Relaxed structures: In0.5Ga0.5Sb/InAs0.5Sb0.5 on InAs0.5Sb0.5(001)

Each layer is strained to the substrate's lattice, and an alloy is one quasirandom cell.

Bulk In0.5Ga0.5Sb, strained in its (001) plane (In0.5Ga0.5Sb), relaxed in r2SCAN+rVV10:
{"group": "C2", "cell": {"a": 12.614, "b": 12.614, "c": 12.655, "beta": 90.0}, "sites": [["Ga", "4c", 0.1207, 0.625, 0.8706], ["Ga", "4c", 0.1216, 0.625, 0.3792], ["Ga", "4c", 0.125, 0.3789, 0.6202], ["Ga", "4c", 0.125, 0.8711, 0.6215], ["In", "4c", 0.1251, 0.8709, 0.1291], ["In", "4c", 0.1251, 0.3791, 0.1287], ["In", "4c", 0.1287, 0.125, 0.3786], ["In", "4c", 0.1296, 0.125, 0.8712], ["Sb", "2a", 0, 0.2497, 0], ["Sb", "2a", 0, 0.7383, 0], ["Sb", "2b", 0, 0.2612, 0.5], ["Sb", "2b", 0, 0.7497, 0.5], ["Sb", "4c", 0.0054, 0.5056, 0.7415], ["Sb", "4c", 0.006, 0.9942, 0.7417], ["Sb", "4c", 0.2385, 0.7503, 0.7502], ["Sb", "4c", 0.244, 0.5058, 0.9908], ["Sb", "4c", 0.2446, 0.4944, 0.492], ["Sb", "4c", 0.2499, 0.2503, 0.733]]}

A superlattice of the two layers (14 As, 12 Ga, 36 In and 34 Sb atoms), relaxed in r2SCAN:
96
Lattice="8.9194 0 0 0 8.9194 0 0 0 37.8776" pbc="T T T"
Ga 8.899 4.471 0.639
Ga 4.5 0.078 0.735
Ga 4.477 4.383 0.698
In 8.878 8.916 0.716
Sb 2.217 4.442 2.12
Sb 2.329 0.023 2.241
Sb 6.698 4.513 2.2
Sb 6.587 8.861 2.357
Ga 6.647 6.641 3.823
In 2.254 2.274 3.897
In 6.673 2.277 3.917
In 2.271 6.652 3.852
Sb 8.81 6.683 5.372
Sb 4.57 6.583 5.495
Sb 0.009 2.228 5.555
Sb 4.459 2.338 5.635
In 4.497 8.878 7.15
Ga 4.498 4.504 7.157
In 8.884 4.513 7.155
In 8.875 8.859 7.156
Sb 2.332 4.571 8.688
Sb 6.589 4.467 8.801
Sb 2.229 8.807 8.8
Sb 6.684 -0.001 8.913
In 2.264 2.268 10.322
Ga 6.652 2.268 10.348
Ga 2.267 6.648 10.331
Ga 6.656 6.657 10.342
Sb 0.004 6.581 11.77
Sb 8.823 2.343 11.87
Sb 4.46 6.681 11.878
Sb 4.554 2.234 11.983
Ga 4.491 4.497 13.433
Ga 8.882 4.499 13.423
Ga 4.489 8.88 13.416
In 8.9 8.889 13.387
Sb 2.227 4.47 14.864
Sb 2.323 8.914 14.94
Sb 6.685 4.567 14.982
Sb 6.606 8.806 15.011
In 6.653 2.224 16.566
In 2.267 2.257 16.592
In 2.241 6.666 16.617
Ga 6.668 6.691 16.609
Sb 8.907 2.206 18.211
Sb 4.558 6.685 18.221
Sb 8.813 6.706 18.183
Sb 4.474 2.234 18.311
In 8.899 0.001 19.935
In 8.815 4.452 19.86
In 4.573 4.487 19.955
In 4.475 8.893 19.976
As 2.21 8.918 21.429
As 6.706 0.007 21.457
As 6.727 4.444 21.489
Sb 2.204 4.47 21.472
In 6.766 6.698 22.925
In 2.223 2.122 23.042
In 6.703 2.212 22.977
In 2.136 6.809 23.024
As 4.486 2.18 24.49
As 8.899 2.194 24.5
As 8.88 6.73 24.526
Sb 4.483 6.716 24.566
In 8.914 4.454 25.939
In 8.833 0.013 26.048
In 4.458 4.322 26.052
In 4.565 0.117 26.16
Sb 2.202 0.038 27.696
As 6.736 0.051 27.675
Sb 2.19 4.412 27.694
Sb 6.723 4.427 27.691
In 6.698 6.813 29.208
In 6.793 2.124 29.326
In 2.233 6.687 29.329
In 2.109 2.221 29.449
Sb 4.49 2.183 30.958
As 8.869 2.18 30.975
Sb 4.505 6.743 30.964
Sb 8.884 6.722 30.968
In 8.808 4.347 32.492
In 8.914 0.096 32.624
In 4.592 4.457 32.572
In 4.457 0.011 32.735
Sb 2.22 4.419 34.076
As 6.722 4.418 34.128
As 6.725 0.035 34.164
As 2.188 0.055 34.174
In 6.785 6.674 35.561
In 2.118 6.756 35.624
In 6.684 2.238 35.687
In 2.242 2.182 35.784
As 8.888 2.314 37.201
As 8.895 6.613 37.169
Sb 4.47 6.705 37.177
As 4.498 2.215 37.256
